Relaxed structures from a DFT study of the fcc Cu(111) / about 20 Å of melt-quenched TaN / fcc Cu(111) junction

They can include metastable forms and reference structures, such as a clean host or a free molecule. Learned potentials proposed many of the starting structures, and made any amorphous part.

One of the parted halves (Cu70N65Ta65), relaxed in r2SCAN with the first 28 atoms held:
200
Lattice="8.7588 0 0 2.1897 8.8496 0 0 0 53" pbc="T T F"
Cu 1.117 0.792 43.758
Cu 5.497 0.792 43.758
Cu 3.307 2.056 43.758
Cu 7.686 2.056 43.758
Cu 1.117 3.32 43.758
Cu 5.497 3.32 43.758
Cu 3.307 4.584 43.758
Cu 7.686 4.584 43.758
Cu 5.497 5.849 43.758
Cu 9.876 5.849 43.758
Cu 3.307 7.113 43.758
Cu 7.686 7.113 43.758
Cu 5.497 8.377 43.758
Cu 9.876 8.377 43.758
Cu 4.037 0.792 45.823
Cu 8.416 0.792 45.823
Cu 1.847 2.056 45.823
Cu 6.227 2.056 45.823
Cu 4.037 3.32 45.823
Cu 8.416 3.32 45.823
Cu 1.847 4.584 45.823
Cu 6.227 4.584 45.823
Cu 4.037 5.849 45.823
Cu 8.416 5.849 45.823
Cu 1.847 7.113 45.823
Cu 6.227 7.113 45.823
Cu 4.037 8.377 45.823
Cu 8.416 8.377 45.823
N 9.336 8.254 16.581
N 4.506 0.484 16.761
N 9.311 4.631 16.833
Ta 8.609 6.467 17.031
N 1.683 0.833 17.185
Ta 3.421 2.168 17.18
Ta 5.466 4.296 17.196
N 6.628 6.229 17.172
Ta 6.299 1.208 17.291
Ta 9.187 2.526 17.414
N 7.093 3.111 17.381
N 3.787 6.546 17.354
Ta 2.372 8.111 17.447
Ta 5.307 8.058 17.396
Ta 2.39 4.937 17.456
N 5.243 4.759 19.054
N 6.26 1.161 19.231
Ta 6.756 6.16 19.27
N 8.988 2.196 19.373
Ta 2.103 0.853 19.483
N 2.37 4.987 19.497
N 5.56 7.944 19.471
N 2.539 8.048 19.457
Ta 6.938 3.319 19.624
Ta 3.802 3.38 19.746
Ta 3.951 6.398 19.759
N 8.264 4.949 19.93
Ta 9.657 6.59 19.979
Ta 7.37 8.682 20.289
Ta 7.894 0.579 20.361
Ta 1.057 3.664 20.522
N 5.442 3.137 21.097
N 2.315 0.732 21.585
N 8.754 7.815 21.622
N 2.766 3.404 21.751
N 3.415 6.603 21.844
Ta 4.991 4.997 22.026
Ta 4.149 1.739 22.072
Ta 8.078 5.638 22.123
N 8.364 1.006 22.27
Ta 7.081 2.596 22.465
N 9.008 3.741 22.568
Ta 4.71 8.011 22.702
N 6.245 6.592 22.752
Ta 1.433 2.016 22.993
Ta 10.428 7.823 22.98
Ta 2.06 4.869 23.155
N 5.579 1.536 23.488
Ta 7.541 8.166 23.482
N 4.128 4.941 23.953
N 1.434 0.112 24.149
N 2.109 6.484 24.442
Ta 4.199 2.973 24.595
Ta 6.109 5.495 24.577
N 1.919 3.34 24.66
N 9.473 8.584 24.666
Ta 8.51 3.698 24.774
Ta 6.617 1.543 25.301
N 6.206 3.578 25.275
Ta 8.972 6.461 25.251
N 6.999 7.356 25.407
Ta 3.277 0.069 25.507
Ta 3.421 5.837 25.76
Ta 0.42 0.312 25.953
N 4.774 1.429 26.177
N 8.325 2.131 26.267
N 4.138 7.637 26.506
N 9.046 4.736 26.585
N 2.076 1.446 26.683
Ta 2.108 3.659 26.816
Ta 5.225 3.48 27.193
Ta 5.942 6.618 27.19
Ta 5.637 0.078 27.803
N 2.633 5.449 27.772
N 9.885 8.404 27.78
N 6.586 4.763 27.854
Ta 8.095 3.391 27.986
Ta 9.31 6.28 28.052
Ta 2.985 7.467 28.2
N 3.612 3.167 28.481
N 6.415 2.141 28.595
N 7.494 7.064 28.621
Ta 2.36 1.427 28.663
N 4.867 6.603 28.984
N 4.058 0.394 29.318
N 1.09 0.1 29.508
Ta 7.89 0.849 29.456
N 8.671 4.728 29.527
Ta 3.665 4.992 29.638
Ta 6.548 5.51 29.874
Ta 4.846 2.262 29.983
Ta 0.923 3.117 30.492
Ta 4.787 7.963 30.548
Ta 7.682 8.101 30.538
N 2.671 2.074 30.874
N 2.271 4.833 31.222
Ta 9.13 5.755 31.299
N 8.427 1.727 31.38
N 4.874 5.864 31.385
N 7.279 4.778 31.82
N 5.316 2.679 31.937
N 3.39 8.349 32.017
N 6.131 8.336 32.003
Ta 10.023 8.613 32.232
Ta 3.424 3.45 32.295
Ta 3.171 6.428 32.528
N 8.354 7.197 32.619
Ta 1.388 1.469 32.774
Ta 7.337 2.998 32.79
Ta 6.382 6.421 32.765
Ta 4.952 0.917 32.923
N 6.872 0.991 33.584
N 3.243 1.79 33.812
N 3.393 4.705 33.995
N 10.558 7.568 33.963
N 4.721 6.889 34.142
N 9.081 2.551 34.172
N 6.169 3.239 34.552
N 7.093 5.694 34.622
Ta 8.663 7.082 34.725
N 7.084 8.592 34.797
Ta 8.572 0.641 34.993
Ta 2.153 3.337 35.019
Ta 5.036 8.823 35.017
Ta 5.275 4.953 35.133
N 9.743 5.25 35.13
Ta 8.115 3.987 35.347
Ta 2.761 6.366 35.306
Ta 5.845 1.436 35.529
N 3.326 8.295 36.024
Cu 3.434 2.087 37.092
Cu 9.69 8.315 37.29
Cu 1.221 0.862 37.432
Cu 7.705 2.029 37.376
Cu 3.357 4.591 37.352
Cu 9.805 5.797 37.385
Cu 1.11 3.283 37.511
Cu 5.544 3.365 37.509
Cu 5.475 5.886 37.609
Cu 7.638 7.074 37.576
Cu 3.326 7.15 37.704
Cu 5.581 8.447 37.661
Cu 7.614 4.579 37.763
Cu 5.475 0.805 37.893
Cu 8.412 0.759 39.481
Cu 4.029 3.302 39.533
Cu 1.855 4.577 39.527
Cu 1.858 2.038 39.551
Cu 8.443 3.285 39.645
Cu 4.011 5.829 39.645
Cu 1.808 7.096 39.581
Cu 4.004 0.817 39.746
Cu 6.272 2.113 39.688
Cu 6.183 4.595 39.72
Cu 8.43 5.839 39.657
Cu 6.222 7.117 39.663
Cu 8.441 8.344 39.704
Cu 4.031 8.399 39.673
Cu 2.57 3.309 41.641
Cu 2.558 0.793 41.727
Cu 6.971 0.792 41.694
Cu 9.151 2.028 41.665
Cu 4.772 2.074 41.714
Cu 6.974 3.328 41.727
Cu 4.742 4.578 41.708
Cu 9.163 4.57 41.687
Cu 2.56 5.836 41.682
Cu 6.961 5.852 41.716
Cu 4.757 7.105 41.707
Cu 9.152 7.096 41.717
Cu 2.555 8.364 41.676
Cu 6.956 8.377 41.726

One of the parted halves (Cu70N65Ta65), relaxed in r2SCAN with the first 28 atoms held:
200
Lattice="8.7588 0 0 2.1897 8.8496 0 0 0 53" pbc="T T F"
Cu 2.92 0 6.5
Cu 7.299 0 6.5
Cu 0.73 1.264 6.5
Cu 5.109 1.264 6.5
Cu 2.92 2.528 6.5
Cu 7.299 2.528 6.5
Cu 5.109 3.793 6.5
Cu 9.489 3.793 6.5
Cu 2.92 5.057 6.5
Cu 7.299 5.057 6.5
Cu 5.109 6.321 6.5
Cu 9.489 6.321 6.5
Cu 2.92 7.585 6.5
Cu 7.299 7.585 6.5
Cu 1.46 0 8.564
Cu 5.839 0 8.564
Cu 3.65 1.264 8.564
Cu 8.029 1.264 8.564
Cu 1.46 2.528 8.564
Cu 5.839 2.528 8.564
Cu 3.65 3.793 8.564
Cu 8.029 3.793 8.564
Cu 1.46 5.057 8.564
Cu 5.839 5.057 8.564
Cu 3.65 6.321 8.564
Cu 8.029 6.321 8.564
Cu 5.839 7.585 8.564
Cu 10.219 7.585 8.564
Cu 0.004 0.003 10.628
Cu 4.364 0.001 10.626
Cu 2.197 1.254 10.626
Cu 6.568 1.262 10.613
Cu 4.374 2.533 10.597
Cu 8.781 2.529 10.615
Cu 2.196 3.804 10.641
Cu 6.564 3.799 10.596
Cu 8.76 5.043 10.616
Cu 4.371 5.093 10.626
Cu 2.193 6.332 10.611
Cu 6.556 6.32 10.65
Cu 8.747 7.574 10.616
Cu 4.393 7.591 10.655
Cu 7.324 2.539 12.617
Cu 5.082 3.828 12.6
Cu 9.505 6.278 12.641
Cu 0.744 1.243 12.698
Cu 5.085 1.249 12.652
Cu 2.92 2.489 12.669
Cu 9.501 3.779 12.747
Cu 7.296 5.021 12.669
Cu 2.895 5.096 12.722
Cu 2.949 7.573 12.686
Cu 7.279 7.617 12.691
Cu 9.476 8.834 12.653
Cu 5.124 6.339 12.812
Cu 5.1 8.829 12.791
Cu 5.799 2.579 14.536
Cu 3.678 3.775 14.602
Cu 8.049 6.35 14.575
Cu 10.24 7.525 14.634
Cu 8.023 1.31 14.678
Cu 5.924 0.093 14.832
Cu 3.676 1.159 14.845
Cu 1.484 2.414 14.768
Cu 5.878 5.036 14.82
Cu 8.034 3.785 14.893
Cu 3.704 6.317 14.91
Cu 3.573 8.804 14.894
Cu 1.397 5.075 15.001
Cu 5.958 7.591 15.109
N 2.371 3.598 16.103
Ta 6.642 2.448 16.881
Ta 10.119 8.718 16.95
Ta 7.77 5.559 17.002
Ta 4.051 4.102 17.18
Ta 4.34 7.917 17.221
N 3.893 6.046 17.312
Ta 0.884 3.328 17.436
N 8.651 7.416 17.419
Ta 4.924 0.02 17.51
N 4.808 2.091 17.605
N 6.199 4.387 17.635
N 8.341 1.747 17.84
N 2.465 8.015 18.466
N 2.931 0.329 18.639
N 8.822 4.886 18.659
N 2.818 4.071 18.797
Ta 3.562 2.164 19.258
Ta 3.22 6.238 19.292
Ta 0.726 0.976 19.508
Ta 8.776 6.934 19.489
N 7.618 8.665 19.465
Ta 6.652 4.874 19.565
Ta 5.672 7.675 20.131
Ta 1.246 3.923 20.158
N 4.915 5.716 20.179
N 5.056 2.377 20.557
N 1.543 6.1 20.704
N 2.094 2.016 20.809
N 7.402 6.364 20.801
N 3.685 8.115 20.768
N 8.061 1.189 21.096
Ta 5.882 0.504 21.28
Ta 6.996 3.073 21.691
Ta 10.639 7.934 21.696
N 6.227 8.709 21.835
N 8.952 3.813 21.96
Ta 3.697 2.473 22.195
Ta 4.891 5.313 22.187
Ta 0.902 1.899 22.537
Ta 2.026 4.924 22.562
N 6.679 4.767 22.943
N 3.216 6.565 22.936
Ta 7.319 6.867 22.903
N 8.825 8.241 22.876
N 5.693 1.918 23.016
Ta 4.623 8.084 23.05
N 0.357 0.218 23.562
N 3.84 4.036 23.61
N 2.741 1.386 23.732
Ta 8.485 4.298 23.97
Ta 5.815 3.448 24.445
N 6.337 7.948 24.377
Ta 5.717 0.541 24.621
Ta 10.037 7.772 24.576
N 8.423 6.194 24.829
Ta 3.584 5.72 24.909
Ta 2.269 3.067 24.951
Ta 8.543 1.567 25.379
Ta 6.431 6.188 25.594
Ta 3.041 0.317 25.712
N 9.215 3.563 25.829
N 6.514 2.135 25.872
N 5.03 4.668 26.036
N 2.155 6.59 26.019
N 3.184 2.271 26.563
Ta 9.34 5.385 26.597
N 4.868 0.076 26.696
Ta 2.796 8.125 27.251
Ta 6.723 0.426 27.4
N 8.644 1.319 27.422
Ta 6.31 3.592 27.351
Ta 3.517 4.097 27.417
N 7.337 5.615 27.456
N 4.636 8.829 27.83
Ta 5.56 6.999 28.071
Ta 4.083 1.321 28.277
N 3.749 6.172 28.302
N 9.865 7.638 28.263
N 5.88 0.532 29.296
Ta 8.599 2.28 29.288
N 6.642 3.497 29.413
Ta 7.891 5.135 29.41
Ta 1.937 5.866 29.401
Ta 4.666 4.721 29.795
Ta 1.91 0.177 29.87
N 9.649 4.004 29.857
N 6.14 6.286 29.94
Ta 9.906 8.543 30.235
N 3.66 1.168 30.373
Ta 2.477 2.983 30.521
N 8.876 6.644 30.461
Ta 7.129 8.053 30.488
Ta 5.605 2.144 30.654
N 7.752 1.787 31.172
N 7.697 4.649 31.71
N 4.242 8.426 31.834
Ta 6.121 5.766 31.934
Ta 3.206 6.632 31.884
N 10.349 7.93 32.176
Ta 0.549 0.916 32.316
Ta 9.333 5.735 32.423
Ta 3.711 0.829 32.543
N 2.198 2.483 32.573
N 6.755 7.65 32.562
Ta 4.116 3.722 32.894
Ta 6.996 3.083 33.041
Ta 8.624 8.634 33.158
N 2.491 5.258 33.309
N 7.753 1.334 33.691
N 5.766 4.936 33.733
N 8.673 4.079 33.948
N 9.072 6.808 34.072
Ta 1.77 3.208 34.524
Ta 5.99 7.252 34.474
N 3.155 0.354 34.607
Ta 4.797 1.597 35.007
N 3.676 3.396 35.11
Ta 2.119 6.278 35.106
N 4.17 6.648 35.437
Ta 5.287 4.625 35.521
Ta 7.619 1.272 35.638
Ta 3.63 8.725 35.558
N 0.896 1.846 35.684
N 6.479 2.963 35.828
Ta 8.178 4.326 35.779
Ta 8.421 7.56 35.783
N 7.012 6.007 35.929
N 10.469 8.177 36.033
N 1.358 4.773 36.084

One of the parted halves (Cu70), relaxed in r2SCAN with the first 28 atoms held:
70
Lattice="8.7588 0 0 2.1897 8.8496 0 0 0 53" pbc="T T F"
Cu 1.966 0.823 44.236
Cu 6.345 0.823 44.236
Cu 4.156 2.088 44.236
Cu 8.535 2.088 44.236
Cu 1.966 3.352 44.236
Cu 6.345 3.352 44.236
Cu 4.156 4.616 44.236
Cu 8.535 4.616 44.236
Cu 1.966 5.88 44.236
Cu 6.345 5.88 44.236
Cu 4.156 7.145 44.236
Cu 8.535 7.145 44.236
Cu 6.345 8.409 44.236
Cu 10.725 8.409 44.236
Cu 3.426 0.823 46.301
Cu 7.805 0.823 46.301
Cu 1.236 2.088 46.301
Cu 5.615 2.088 46.301
Cu 3.426 3.352 46.301
Cu 7.805 3.352 46.301
Cu 1.236 4.616 46.301
Cu 5.615 4.616 46.301
Cu 3.426 5.88 46.301
Cu 7.805 5.88 46.301
Cu 5.615 7.145 46.301
Cu 9.995 7.145 46.301
Cu 3.426 8.409 46.301
Cu 7.805 8.409 46.301
Cu 1.963 0.839 38.076
Cu 6.343 0.84 38.077
Cu 4.153 2.104 38.077
Cu 8.532 2.104 38.077
Cu 1.963 3.368 38.077
Cu 6.343 3.368 38.077
Cu 4.153 4.632 38.077
Cu 8.533 4.632 38.076
Cu 1.964 5.897 38.077
Cu 6.343 5.896 38.077
Cu 4.153 7.161 38.076
Cu 8.533 7.161 38.076
Cu 6.343 8.425 38.077
Cu 10.722 8.425 38.076
Cu 3.421 0.832 40.119
Cu 7.801 0.832 40.119
Cu 1.232 2.096 40.119
Cu 5.611 2.096 40.119
Cu 3.421 3.36 40.119
Cu 7.8 3.361 40.119
Cu 1.231 4.624 40.119
Cu 5.611 4.625 40.119
Cu 3.421 5.889 40.119
Cu 7.801 5.889 40.119
Cu 5.611 7.153 40.119
Cu 9.99 7.153 40.119
Cu 3.421 8.417 40.119
Cu 7.801 8.417 40.119
Cu 0.504 0.828 42.178
Cu 4.884 0.828 42.178
Cu 2.694 2.092 42.178
Cu 7.073 2.092 42.178
Cu 4.883 3.356 42.178
Cu 9.263 3.356 42.178
Cu 2.694 4.621 42.178
Cu 7.073 4.621 42.178
Cu 4.883 5.885 42.178
Cu 9.263 5.885 42.178
Cu 2.694 7.149 42.178
Cu 7.073 7.149 42.178
Cu 4.883 8.413 42.178
Cu 9.263 8.413 42.178

One of the parted halves (Cu70), relaxed in r2SCAN with the first 28 atoms held:
70
Lattice="8.7588 0 0 2.1897 8.8496 0 0 0 53" pbc="T T F"
Cu 2.92 0 6.5
Cu 7.299 0 6.5
Cu 0.73 1.264 6.5
Cu 5.109 1.264 6.5
Cu 2.92 2.528 6.5
Cu 7.299 2.528 6.5
Cu 5.109 3.793 6.5
Cu 9.489 3.793 6.5
Cu 2.92 5.057 6.5
Cu 7.299 5.057 6.5
Cu 5.109 6.321 6.5
Cu 9.489 6.321 6.5
Cu 2.92 7.585 6.5
Cu 7.299 7.585 6.5
Cu 1.46 0 8.564
Cu 5.839 0 8.564
Cu 3.65 1.264 8.564
Cu 8.029 1.264 8.564
Cu 1.46 2.528 8.564
Cu 5.839 2.528 8.564
Cu 3.65 3.793 8.564
Cu 8.029 3.793 8.564
Cu 1.46 5.057 8.564
Cu 5.839 5.057 8.564
Cu 3.65 6.321 8.564
Cu 8.029 6.321 8.564
Cu 5.839 7.585 8.564
Cu 10.219 7.585 8.564
Cu 4.378 0.004 10.623
Cu 8.758 0.004 10.623
Cu 2.189 1.268 10.623
Cu 6.568 1.268 10.623
Cu 4.378 2.533 10.623
Cu 8.758 2.533 10.623
Cu 2.188 3.797 10.623
Cu 6.568 3.797 10.623
Cu 4.378 5.061 10.623
Cu 8.758 5.061 10.623
Cu 2.188 6.325 10.623
Cu 6.568 6.325 10.623
Cu 4.378 7.589 10.623
Cu 8.758 7.589 10.623
Cu 2.917 0.008 12.682
Cu 7.296 0.008 12.682
Cu 0.727 1.272 12.682
Cu 5.107 1.272 12.682
Cu 2.917 2.536 12.682
Cu 7.296 2.537 12.682
Cu 5.107 3.801 12.682
Cu 9.486 3.801 12.682
Cu 2.917 5.065 12.682
Cu 7.297 5.065 12.683
Cu 5.107 6.329 12.682
Cu 9.486 6.329 12.683
Cu 2.917 7.593 12.682
Cu 7.296 7.593 12.683
Cu 1.46 0.015 14.725
Cu 5.839 0.016 14.725
Cu 3.65 1.28 14.724
Cu 8.029 1.28 14.724
Cu 1.46 2.544 14.724
Cu 5.839 2.544 14.724
Cu 3.65 3.808 14.724
Cu 8.029 3.808 14.725
Cu 1.46 5.072 14.725
Cu 5.839 5.072 14.725
Cu 3.65 6.337 14.724
Cu 8.029 6.337 14.727
Cu 5.839 7.601 14.725
Cu 10.219 7.601 14.725

One of the parted halves (Cu70N65Ta65), relaxed in r2SCAN with the first 28 atoms held:
200
Lattice="8.7588 0 0 2.1897 8.8496 0 0 0 53" pbc="T T F"
Cu 1.242 0.087 43.51
Cu 5.622 0.087 43.51
Cu 3.432 1.352 43.51
Cu 7.811 1.352 43.51
Cu 1.242 2.616 43.51
Cu 5.622 2.616 43.51
Cu 3.432 3.88 43.51
Cu 7.811 3.88 43.51
Cu 5.622 5.144 43.51
Cu 10.001 5.144 43.51
Cu 3.432 6.409 43.51
Cu 7.811 6.409 43.51
Cu 5.622 7.673 43.51
Cu 10.001 7.673 43.51
Cu 2.702 0.087 45.575
Cu 7.081 0.087 45.575
Cu 0.512 1.352 45.575
Cu 4.892 1.352 45.575
Cu 2.702 2.616 45.575
Cu 7.081 2.616 45.575
Cu 4.892 3.88 45.575
Cu 9.271 3.88 45.575
Cu 2.702 5.144 45.575
Cu 7.081 5.144 45.575
Cu 4.892 6.409 45.575
Cu 9.271 6.409 45.575
Cu 2.702 7.673 45.575
Cu 7.081 7.673 45.575
N 9.785 7.955 16.409
Ta 8.108 6.796 16.557
N 9.354 5.141 16.789
N 1.79 2.068 16.891
N 6.549 5.403 16.887
N 6.902 8.38 16.912
Ta 6.707 0.667 17.381
Ta 2.744 7.467 17.358
Ta 3.508 1.09 17.536
Ta 5.734 3.65 17.548
Ta 2.016 3.965 17.462
N 7.51 2.685 17.907
N 3.91 3.063 17.974
Ta 5.586 6.956 18.024
N 3.082 5.788 18.218
N 4.077 8.615 18.308
Ta 0.589 1.647 18.489
Ta 8.133 4.843 18.466
N 7.633 0.371 19.19
N 1.075 3.675 19.184
Ta 7.939 8.107 19.532
N 8.947 6.242 19.727
Ta 6.858 2.28 19.929
Ta 4.311 2.419 20.027
Ta 2.097 5.466 19.992
Ta 5.564 4.972 20.237
N 5.699 7.025 20.176
Ta 2.925 0.178 20.252
N 1.297 1.411 20.485
N 7.421 4.217 20.637
N 3.623 4.23 20.733
N 2.748 7.118 20.839
Ta 8.539 0.182 21.02
Ta 9.178 3.121 21.228
N 8.787 7.987 21.55
Ta 7.947 6.006 21.651
N 3.723 1.531 21.866
N 7.61 1.795 21.976
N 9.883 4.918 22.036
Ta 4.435 7.028 22.041
Ta 5.796 0.797 22.434
N 5.709 5.471 22.437
Ta 2.842 3.407 22.488
Ta 10.382 6.863 22.637
Ta 6.594 3.626 22.758
N 2.91 8.674 22.972
Ta 3.133 0.467 23.506
Ta 8.432 1.485 24.04
Ta 9.109 4.589 24.053
N 6.406 2.095 24.24
Ta 4.279 4.842 24.18
Ta 6.379 6.571 24.214
N 7.11 8.638 24.22
N 2.361 4.062 24.524
N 1.615 6.412 24.567
Ta 3.4 7.655 24.779
Ta 8.802 7.607 25.035
N 2.05 0.714 25.257
N 8.756 2.955 25.425
N 7.866 5.733 25.37
N 8.172 0.122 25.464
Ta 6.816 3.844 25.649
Ta 2.914 2.536 25.704
Ta 5.41 1.249 25.924
N 4.691 3.567 25.965
Ta 2.077 5.48 26.342
Ta 4.849 5.842 26.72
N 3.206 7.186 26.834
N 8.14 8.192 26.968
N 6.738 2.265 27.204
Ta 4.558 8.792 27.185
N 2.04 3.613 27.267
Ta 8.223 5.968 27.43
Ta 10.259 8.308 27.421
N 3.92 1.357 27.606
Ta 8.835 2.912 27.591
N 6.477 4.869 27.554
N 0.711 1.02 28.026
Ta 5.077 3.089 28.32
N 5.439 7.37 28.311
N 10.265 6.354 28.359
N 4.168 5.051 28.609
Ta 7.193 8.555 28.81
N 8.763 4.473 28.92
Ta 2.252 4.375 29.246
Ta 6.094 5.758 29.412
Ta 3.447 6.995 29.365
Ta 2.296 1.393 29.471
Ta 8.189 0.586 29.924
N 3.631 2.893 30.009
N 6.174 3.551 30.147
Ta 9.161 6.362 30.185
N 8.425 8.399 30.519
N 3.697 0.333 30.604
Ta 8.282 3.333 30.596
N 0.993 1.675 31.021
Ta 5.466 1.683 30.98
N 2.233 7.595 30.987
N 7.41 5.633 31.119
N 1.365 4.678 31.231
N 4.829 6.513 31.159
Ta 6.726 7.606 31.609
N 7.365 1.487 31.739
Ta 2.92 3.245 31.883
Ta 5.625 4.63 31.943
Ta 4.035 8.691 31.943
Ta 3.043 5.95 32.267
Ta 9.457 8.252 32.451
N 4.888 2.835 32.771
Ta 8.531 5.235 32.94
Ta 9.029 2.13 33.048
N 2.375 1.69 33.161
N 5.622 8.023 33.342
N 10.114 6.517 33.365
N 0.279 0.04 33.586
Ta 4.347 1.119 33.838
N 6.499 5.001 33.806
N 9.58 3.776 34.172
N 3.723 6.023 34.349
N 7.463 2.207 34.412
N 8.138 8.694 34.38
Ta 4.584 4.193 34.546
Ta 6.975 7.041 34.706
Ta 3.982 7.97 34.756
Ta 1.822 5.405 34.987
Ta 7.674 0.472 35.133
Ta 2.31 2.512 35.136
N 8.494 5.855 35.127
Ta 7.609 3.957 35.294
N 3.121 0.571 35.494
Cu 5.601 2.699 36.958
Cu 5.649 5.18 37.04
Cu 3.409 3.94 37.13
Cu 5.635 7.653 37.078
Cu 1.096 0.161 37.194
Cu 7.835 6.363 37.246
Cu 3.417 6.458 37.182
Cu 5.685 0.043 37.251
Cu 3.461 1.358 37.284
Cu 10.04 7.609 37.263
Cu 1.116 2.644 37.434
Cu 7.704 1.419 37.503
Cu 9.971 5.068 37.494
Cu 7.73 3.861 37.733
Cu 4.931 3.899 39.238
Cu 2.683 0.08 39.285
Cu 4.912 1.368 39.28
Cu 2.736 2.628 39.326
Cu 4.882 6.423 39.261
Cu 7.046 7.695 39.287
Cu 7.073 0.038 39.415
Cu 0.513 1.333 39.447
Cu 2.752 5.148 39.374
Cu 9.254 6.406 39.404
Cu 2.709 7.671 39.368
Cu 7.043 5.229 39.48
Cu 7.036 2.575 39.568
Cu 9.28 3.871 39.563
Cu 4.152 0.109 41.395
Cu 1.996 1.361 41.438
Cu 4.187 2.633 41.396
Cu 4.186 5.162 41.413
Cu 1.976 6.407 41.439
Cu 6.325 6.456 41.449
Cu 4.162 7.687 41.42
Cu 8.512 7.667 41.445
Cu 8.536 0.074 41.465
Cu 6.326 1.318 41.485
Cu 8.547 2.599 41.516
Cu 2.018 3.884 41.467
Cu 6.338 3.904 41.476
Cu 8.532 5.16 41.501
